Relaxed structures: GaAs0.5Sb0.5/In0.75Al0.25As on InP(001)

Each layer is strained to the substrate's lattice, and an alloy is one quasirandom cell.

A superlattice of the two layers (Al5As38Ga24In19Sb10), relaxed in r2SCAN:
96
Lattice="8.3226 0 0 0 8.3226 0 0 0 35.8398" pbc="T T T"
Ga 8.318 0.02 0.821
Ga 8.25 4.138 0.798
Ga 4.243 4.17 0.838
Ga 4.163 8.317 0.879
As 2.057 0.016 2.237
As 6.262 0.007 2.226
As 6.264 4.151 2.247
Sb 2.067 4.156 2.303
Ga 6.252 2.069 3.64
Ga 6.313 6.25 3.587
Ga 1.985 6.368 3.7
Ga 2.075 1.966 3.75
As 4.197 2.031 5.074
As 8.291 2.046 5.075
Sb 4.184 6.272 5.13
As 8.277 6.283 5.08
Ga 8.314 4.16 6.399
Ga 8.226 0.009 6.507
Ga 4.163 4.028 6.508
Ga 4.273 0.116 6.618
Sb 2.054 0.039 8.04
As 6.285 0.048 8.023
Sb 2.042 4.119 8.034
Sb 6.275 4.132 8.034
Ga 6.246 6.366 9.439
Ga 6.349 1.972 9.555
Ga 2.083 6.242 9.556
Ga 1.959 2.076 9.673
Sb 4.193 2.048 11.075
As 8.276 2.029 11.088
Sb 4.205 6.286 11.075
Sb 8.285 6.28 11.073
Ga 8.205 4.05 12.475
Ga 8.316 0.098 12.633
Ga 4.297 4.162 12.59
Ga 4.162 0.012 12.712
Sb 2.051 4.141 13.954
As 6.292 4.13 14.018
As 2.06 0.048 14.054
As 6.26 0.036 14.055
Ga 6.34 6.238 15.362
Ga 1.974 6.32 15.412
Ga 2.093 2.036 15.525
Ga 6.24 2.092 15.474
As 8.318 2.067 16.842
Sb 4.168 6.162 16.844
As 8.307 6.259 16.831
As 4.175 2.161 16.895
In 8.307 0.002 18.446
Al 4.158 4.07 18.449
In 0.009 4.16 18.415
In 4.18 0.07 18.459
As 6.14 4.144 19.894
As 2.187 4.153 19.914
As 6.237 0.006 20.029
As 2.089 8.317 20.007
In 2.129 2.095 21.545
In 6.197 2.11 21.549
In 6.178 6.205 21.53
In 2.153 6.216 21.563
As 0 2.094 23.033
As 8.308 6.226 23.034
As 4.164 2.083 23.213
As 4.189 6.235 23.25
Al 4.181 0.016 24.593
In 8.295 0.008 24.597
Al 4.181 4.141 24.591
In 8.296 4.153 24.604
As 2.184 4.161 25.994
As 2.19 8.32 26.016
As 6.122 0.098 26.114
As 6.131 4.062 26.093
In 2.137 2.095 27.581
Al 6.183 2.096 27.581
In 2.145 6.225 27.58
In 6.182 6.228 27.583
As 8.223 2.085 28.964
As 4.262 2.182 29.139
As 0.005 6.241 29.064
As 4.161 6.14 29.236
In 4.166 0.022 30.642
In 8.316 0.029 30.592
In 8.303 4.135 30.607
Al 4.18 4.14 30.651
As 2.171 4.138 32.082
As 6.149 4.16 32.121
As 2.066 0.015 32.186
As 6.255 8.32 32.18
In 2.106 2.108 33.741
In 6.214 2.083 33.718
In 2.09 6.209 33.714
In 6.237 6.235 33.727
As 8.308 2.085 35.279
As 8.32 6.233 35.31
As 4.168 6.251 35.329
As 4.174 2.075 35.353
